Relaxed point defects in CdMg3O4 (I4/mmm)

Each is one defect in a periodic cell, named by the atoms that it adds and removes. Nearby atoms may have rearranged, and its site needn't be the most stable one. Unless it was free, the lattice is the bulk crystal's, which may come from another functional.

One interstitial F atom (Cd10FMg30O40, charge -1), loosely relaxed in r2SCAN:
81
Lattice="4.3849 0 8.7077 -8.7698 4.3849 0 -4.3849 -8.7698 0" pbc="T T T"
O -4.384 -6.595 0.007
Cd -4.381 -4.387 0.144
Mg -2.188 -2.209 0.127
Cd -0.06 -0.052 0.128
F -3.169 -3.185 1.868
O -1.596 -1.598 1.939
O -6.765 -6.659 1.994
O -10.837 -2.181 2.008
O -6.654 -2.197 2.009
O -6.537 2.184 2.024
Mg -4.373 -6.623 2.196
Mg -1.983 -4.583 2.178
Mg -6.707 -4.491 2.169
Mg -10.885 -4.336 2.181
Mg -8.722 -2.224 2.164
Mg -4.661 -2.123 2.18
Mg -6.615 0.013 2.158
Mg -2.321 0.123 2.159
Mg -4.449 2.184 2.162
Mg -8.576 2.265 2.199
O -8.788 -4.393 2.327
O -8.723 0.02 2.328
O -4.462 -0.041 2.315
O -4.806 -4.743 2.413
O 0.299 0.184 2.391
Cd -2.182 -2.181 4.075
Cd -6.563 -6.551 4.327
Mg -4.42 -4.414 4.313
O -2.176 -4.385 4.287
O -8.785 -2.175 4.349
O -4.404 -2.218 4.285
O -2.223 0.018 4.345
O -4.381 -6.618 4.438
Cd -2.206 -6.597 4.369
O -10.886 -4.399 4.424
Mg -8.784 -4.388 4.395
O -6.698 -4.381 4.432
Cd -6.603 -2.206 4.385
O 0.025 -2.194 4.387
Mg -8.752 0.004 4.377
O -6.583 -0.007 4.351
Mg -4.397 0.003 4.351
Mg 0.017 0.003 4.353
Cd -6.565 2.189 4.423
O -4.389 2.168 4.358
O -4.39 -4.373 6.336
O -4.389 -0.036 6.349
O -8.786 -4.387 6.426
O -0.004 -4.398 6.403
O -0.011 -0.024 6.362
Mg -4.398 -6.588 6.515
Mg -6.629 -4.385 6.539
Mg -2.184 -4.359 6.491
Mg -4.359 -2.212 6.467
Mg -0.032 -2.216 6.535
Mg -2.192 -0.026 6.467
Mg -0.02 -6.584 6.578
O -2.221 -2.2 6.596
Mg -6.594 -0.005 6.569
Mg 2.209 -0.006 6.552
Mg -4.372 2.19 6.55
O -2.176 2.188 6.649
O -2.198 -6.531 6.664
O -6.584 -2.204 6.668
O 2.199 -2.213 6.747
Cd -4.401 -4.389 8.646
Mg -2.224 -2.212 8.644
O -0.116 -2.189 8.647
O 2.152 0.105 8.603
O -4.258 2.167 8.615
Mg -2.216 -6.566 8.677
O -6.588 -4.374 8.686
O -2.216 -4.399 8.674
Mg -6.577 -2.218 8.677
O -4.361 -2.207 8.671
O -6.548 -0.082 8.654
Cd -4.376 -0.005 8.665
O -2.197 -0.017 8.691
Cd -0.01 -0.009 8.664
Mg -2.182 2.189 8.666
O -0.053 2.194 8.668

One interstitial F atom (Cd10FMg30O40, atomic moments summing to 0.9 μB), loosely relaxed in r2SCAN:
81
Lattice="4.3849 0 8.7077 -8.7698 4.3849 0 -4.3849 -8.7698 0" pbc="T T T"
O -4.397 -6.594 0.001
Mg -2.167 -2.18 0.05
Cd -4.383 -4.388 0.084
Cd -0.049 -0.04 0.056
O -1.496 -1.486 1.918
O -6.724 -6.603 2.004
F -2.936 -2.948 1.99
O -10.894 -2.212 2.014
O -6.656 -2.192 2.014
O -6.537 2.172 2.022
Mg -4.407 -6.598 2.178
Mg -2.049 -4.614 2.186
Mg -6.663 -4.467 2.173
Mg -10.905 -4.347 2.174
Mg -8.738 -2.25 2.166
Mg -4.659 -2.179 2.188
Mg -6.596 -0.015 2.16
Mg -2.371 0.197 2.2
Mg -8.53 2.146 2.224
Mg -4.453 2.21 2.161
O -8.785 -4.402 2.324
O -4.433 -0.063 2.312
O -8.756 0.012 2.314
O -4.677 -4.618 2.362
O 0.2 0.124 2.358
Cd -2.181 -2.186 4.247
Mg -4.414 -4.409 4.32
O -2.184 -4.388 4.292
O -8.788 -2.182 4.336
O -4.4 -2.22 4.299
O -6.595 -0.012 4.333
Mg -4.417 -0.008 4.348
O -2.234 0.003 4.33
Mg -0.001 -0.01 4.349
O -4.393 2.161 4.342
Cd -6.58 -6.568 4.356
O -4.394 -6.618 4.394
Cd -2.207 -6.594 4.375
Mg -8.786 -4.388 4.377
O -6.668 -4.391 4.404
Cd -6.603 -2.206 4.386
O 0.018 -2.207 4.357
Mg -8.762 -0.018 4.362
Cd -6.569 2.179 4.424
O -6.543 4.367 4.384
O -4.398 -4.375 6.336
O -8.794 -4.388 6.399
O -0.01 -4.389 6.388
O -4.399 -0.036 6.35
O -0.026 -0.031 6.353
Mg -4.403 -6.583 6.51
Mg -6.623 -4.389 6.53
Mg -2.193 -4.385 6.511
Mg -4.376 -2.213 6.491
Mg -0.021 -2.216 6.538
Mg -2.206 -0.029 6.489
Mg 2.193 -0.004 6.539
Mg -4.365 2.182 6.539
Mg -0.02 -6.576 6.562
O -2.211 -2.212 6.622
Mg -6.6 -0.017 6.563
O -2.2 -6.55 6.662
O -6.593 -2.202 6.677
O 2.197 -2.222 6.73
O -2.181 2.171 6.651
O 2.147 0.087 8.616
O -4.28 2.16 8.622
Mg -2.218 -6.565 8.672
O -6.594 -4.387 8.689
Cd -4.402 -4.395 8.661
O -2.213 -4.398 8.675
Mg -6.588 -2.23 8.682
O -4.379 -2.208 8.683
Mg -2.227 -2.218 8.663
O -0.072 -2.2 8.69
O -6.565 -0.053 8.697
Cd -4.379 -0.015 8.666
O -2.2 -0.031 8.7
Cd -0.021 -0.008 8.665
Mg -2.185 2.181 8.665
O -0.047 2.19 8.672

One interstitial F atom (Cd20FMg60O80, charge +1), relaxed in r2SCAN:
161
Lattice="8.7698 4.3849 -8.7077 4.3849 -8.7698 -8.7077 -4.3849 8.7698 -8.7077" pbc="T T T"
Cd 6.6 2.19 -21.798
O 8.778 2.202 -21.775
O 6.577 4.384 -21.757
Mg 8.772 4.379 -21.765
Cd 6.561 6.574 -21.752
O 6.574 8.759 -21.763
O 8.774 -0.006 -19.745
O 4.371 4.37 -19.736
Mg 6.603 -0.041 -19.597
Mg 10.928 0.042 -19.594
Mg 4.587 2.207 -19.634
Mg 8.771 2.208 -19.591
Mg 6.612 4.413 -19.586
Mg 4.395 6.595 -19.587
O 2.675 1.711 -19.526
O 6.618 2.2 -19.436
O 6.576 6.583 -19.434
Cd 4.386 -0.003 -17.45
O 8.758 -2.194 -17.412
Mg 10.829 -2.19 -17.387
O 2.167 0.029 -17.387
O 6.582 -0.005 -17.414
Cd 8.771 0.008 -17.407
Mg 2.386 2.179 -17.376
O 4.439 2.201 -17.375
Mg 6.603 2.191 -17.401
O 8.775 2.192 -17.409
Cd 4.392 4.4 -17.413
O 6.583 4.386 -17.42
Mg 2.188 6.604 -17.394
O 4.38 6.581 -17.42
Mg 6.582 6.582 -17.418
Cd 4.384 8.761 -17.411
O 4.385 10.946 -17.425
O 2.192 4.443 -17.334
O 2.182 -2.188 -15.394
O 6.573 -2.196 -15.391
O 10.922 -2.197 -15.366
O 2.16 2.194 -15.403
O 6.597 2.194 -15.382
O 2.186 6.599 -15.379
O 6.575 6.577 -15.407
O 2.199 10.975 -15.405
Mg 10.959 -4.376 -15.231
Mg 4.379 -2.179 -15.247
Mg 8.75 -2.195 -15.211
Mg 2.188 0.003 -15.234
Mg 6.577 0.002 -15.243
Mg 10.962 -0.01 -15.239
Mg 4.424 2.196 -15.214
Mg 8.769 2.188 -15.237
Mg 2.188 4.395 -15.231
Mg 6.584 4.383 -15.245
Mg 4.372 6.577 -15.245
Mg 2.193 8.769 -15.236
Mg 6.574 8.773 -15.243
Mg 4.385 10.957 -15.242
O 8.757 -4.384 -15.076
O -0.012 0.027 -15.093
O 4.385 0.012 -15.096
O 8.767 -0.005 -15.077
Mg -0.021 2.196 -15.114
O -0.013 4.357 -15.098
O 4.396 4.385 -15.08
O 8.768 4.382 -15.087
O 4.387 8.771 -15.088
Mg 4.367 -4.35 -13.068
Mg 8.767 -4.39 -13.053
Cd 2.192 -2.19 -13.064
O 4.379 -2.176 -13.072
Cd 6.565 -2.185 -13.075
O 2.184 0.007 -13.071
Mg 4.38 0.004 -13.068
O 6.572 0.003 -13.059
Mg 8.762 -0.004 -13.058
Cd 2.198 2.194 -13.056
O 4.387 2.193 -13.064
Cd 6.579 2.193 -13.059
Mg -0.001 4.392 -13.061
O 2.191 4.382 -13.067
Mg 4.38 4.382 -13.063
Mg 8.772 4.357 -13.075
O -0.002 6.554 -13.079
Cd 2.185 6.578 -13.063
O 4.372 6.57 -13.056
Cd 6.543 6.579 -13.119
Mg 0.015 8.759 -13.065
O 2.214 8.77 -13.07
Mg 4.383 8.771 -13.067
O 6.563 8.767 -13.073
O 0.025 10.964 -13.078
O 6.552 -4.397 -13.017
O 8.752 -2.201 -13.042
O -0.003 2.195 -13.043
O 8.772 2.194 -13.042
O 6.588 4.391 -13.049
Mg 4.169 -6.586 -11.094
O 0.091 8.678 -11.056
O 4.26 -4.298 -11.041
O -0.001 0.015 -11.037
O 4.373 0.006 -11.042
O 8.76 -0.006 -11.037
O 0.004 4.389 -11.038
O 4.393 4.377 -11.037
Mg 6.558 -4.231 -10.892
Mg 4.334 -2.154 -10.887
Mg 2.177 0.015 -10.882
Mg 6.563 -0.008 -10.886
Mg 8.743 2.144 -10.888
Mg 0.007 2.202 -10.88
Mg 4.378 2.188 -10.884
Mg -2.189 4.382 -10.883
Mg 2.201 4.377 -10.881
Mg 6.547 4.36 -10.885
Mg 0.044 6.551 -10.892
Mg 4.368 6.565 -10.898
Mg -2.197 8.583 -10.92
O 2.158 -2.162 -10.726
O 6.561 -2.18 -10.721
O 2.196 2.197 -10.729
O 6.579 2.192 -10.726
O 2.219 6.547 -10.729
O -2.205 6.554 -10.725
O 6.57 6.571 -10.716
O 5.97 -6.121 -10.457
O 2.212 -4.423 -8.703
Cd 4.406 -4.346 -8.742
Mg 2.185 -2.174 -8.704
O 4.366 -2.17 -8.701
Cd 0.003 0.005 -8.705
O 2.191 0.01 -8.7
Cd 4.38 0.013 -8.703
O 6.575 0.003 -8.709
O 0 2.198 -8.707
Mg 2.19 2.196 -8.708
O 4.395 2.198 -8.706
Mg 6.573 2.178 -8.707
Cd 8.775 4.346 -8.728
O -2.192 4.385 -8.706
Cd 0.003 4.386 -8.706
O 2.192 4.383 -8.703
Cd 4.38 4.377 -8.698
O 6.594 4.421 -8.711
Mg -2.187 6.544 -8.697
O -0.006 6.579 -8.707
Mg 2.197 6.572 -8.705
F 4.176 -6.578 -8.467
O 2.186 -2.201 -6.692
O 2.19 2.197 -6.688
Mg 4.38 -2.185 -6.535
Mg 2.193 -0.006 -6.533
Mg -0.003 2.195 -6.543
Mg 4.393 2.192 -6.53
Mg 2.184 4.386 -6.536
O 4.386 0.004 -6.375
O 0 4.395 -6.377
Cd 2.196 -2.217 -4.381
O 2.183 -0.024 -4.37
O -0.007 2.199 -4.386
Cd 2.206 2.179 -4.389
O -0.006 0.039 -2.328
